Relaxed structures: Sr4CaCdN2Bi2

In Sr4CaCdN2Bi2, a fraction x of the N atoms was replaced by P. Every composition used one cell of 10 atoms with 2 of these sites, and the atoms and the lattice relaxed.

Sr4CaCdN2Bi2 (P4/mmm), relaxed in PBEsol (VASP):
{"group": "P4/mmm", "cell": {"a": 5.252, "c": 9.221}, "sites": [["Bi", "1c", 0.5, 0.5, 0], ["Bi", "1d", 0.5, 0.5, 0.5], ["Ca", "1b", 0, 0, 0.5], ["Cd", "1a", 0, 0, 0], ["N", "2g", 0, 0, 0.2431], ["Sr", "4i", 0, 0.5, 0.2351]]}

Sr4CaCdN2Bi2 (P4/mmm), relaxed in BEEF-vdW (VASP):
{"group": "P4/mmm", "cell": {"a": 5.356, "c": 9.467}, "sites": [["Bi", "1c", 0.5, 0.5, 0], ["Bi", "1d", 0.5, 0.5, 0.5], ["Ca", "1b", 0, 0, 0.5], ["Cd", "1a", 0, 0, 0], ["N", "2g", 0, 0, 0.2462], ["Sr", "4i", 0, 0.5, 0.2357]]}

Sr4CaCdN2Bi2 (P4/mmm), relaxed in r2SCAN (VASP):
{"group": "P4/mmm", "cell": {"a": 5.304, "c": 9.323}, "sites": [["Bi", "1c", 0.5, 0.5, 0], ["Bi", "1d", 0.5, 0.5, 0.5], ["Ca", "1b", 0, 0, 0.5], ["Cd", "1a", 0, 0, 0], ["N", "2g", 0, 0, 0.2425], ["Sr", "4i", 0, 0.5, 0.2348]]}

Sr4CaCdN2Bi2 (P4/mmm), relaxed in HSE06 (VASP):
{"group": "P4/mmm", "cell": {"a": 5.282, "c": 9.358}, "sites": [["Bi", "1c", 0.5, 0.5, 0], ["Bi", "1d", 0.5, 0.5, 0.5], ["Ca", "1b", 0, 0, 0.5], ["Cd", "1a", 0, 0, 0], ["N", "2g", 0, 0, 0.2416], ["Sr", "4i", 0, 0.5, 0.2349]]}

Sr4CaCdN2Bi2 (P4/mmm), relaxed in LDA (SIESTA):
{"group": "P4/mmm", "cell": {"a": 5.182, "c": 9.128}, "sites": [["Bi", "1c", 0.5, 0.5, 0], ["Bi", "1d", 0.5, 0.5, 0.5], ["Ca", "1b", 0, 0, 0.5], ["Cd", "1a", 0, 0, 0], ["N", "2g", 0, 0, 0.244], ["Sr", "4i", 0, 0.5, 0.2359]]}

Sr4CaCdPNBi2 (P4mm), unstable to distortion according to a learned potential, relaxed in BEEF-vdW (VASP):
{"group": "P4mm", "cell": {"a": 5.669, "c": 9.792}, "sites": [["Bi", "1b", 0.5, 0.5, 0.2525], ["Bi", "1b", 0.5, 0.5, 0.7423], ["Ca", "1a", 0, 0, 0.7239], ["Cd", "1a", 0, 0, 0.2695], ["N", "1a", 0, 0, 0.4937], ["P", "1a", 0, 0, 0.0098], ["Sr", "2c", 0, 0.5, 0.0213], ["Sr", "2c", 0, 0.5, 0.4828]]}

Sr4CaCdPNBi2 (P4mm), unstable to distortion according to a learned potential, relaxed in r2SCAN (VASP):
{"group": "P4mm", "cell": {"a": 5.617, "c": 9.665}, "sites": [["Bi", "1b", 0.5, 0.5, 0.2524], ["Bi", "1b", 0.5, 0.5, 0.7417], ["Ca", "1a", 0, 0, 0.7248], ["Cd", "1a", 0, 0, 0.2699], ["N", "1a", 0, 0, 0.4918], ["P", "1a", 0, 0, 0.0122], ["Sr", "2c", 0, 0.5, 0.0214], ["Sr", "2c", 0, 0.5, 0.4823]]}

Sr4CaCdPNBi2 (P4mm), unstable to distortion according to a learned potential, relaxed in HSE06 (VASP):
{"group": "P4mm", "cell": {"a": 5.607, "c": 9.674}, "sites": [["Bi", "1b", 0.5, 0.5, 0.2506], ["Bi", "1b", 0.5, 0.5, 0.7394], ["Ca", "1a", 0, 0, 0.7248], ["Cd", "1a", 0, 0, 0.2709], ["N", "1a", 0, 0, 0.4926], ["P", "1a", 0, 0, 0.013], ["Sr", "2c", 0, 0.5, 0.0211], ["Sr", "2c", 0, 0.5, 0.4832]]}

Sr4CaCdPNBi2 (P4mm), unstable to distortion according to a learned potential, relaxed in LDA (SIESTA):
{"group": "P4mm", "cell": {"a": 5.477, "c": 9.465}, "sites": [["Bi", "1b", 0.5, 0.5, 0.2521], ["Bi", "1b", 0.5, 0.5, 0.7444], ["Ca", "1a", 0, 0, 0.7246], ["Cd", "1a", 0, 0, 0.2685], ["N", "1a", 0, 0, 0.4922], ["P", "1a", 0, 0, 0.0089], ["Sr", "2c", 0, 0.5, 0.0216], ["Sr", "2c", 0, 0.5, 0.483]]}

Sr4CaCdP2Bi2 (P4/mmm), unstable to distortion according to a learned potential, relaxed in r2SCAN (VASP):
{"group": "P4/mmm", "cell": {"a": 5.818, "c": 10.212}, "sites": [["Bi", "1c", 0.5, 0.5, 0], ["Bi", "1d", 0.5, 0.5, 0.5], ["Ca", "1b", 0, 0, 0.5], ["Cd", "1a", 0, 0, 0], ["P", "2g", 0, 0, 0.238], ["Sr", "4i", 0, 0.5, 0.2273]]}
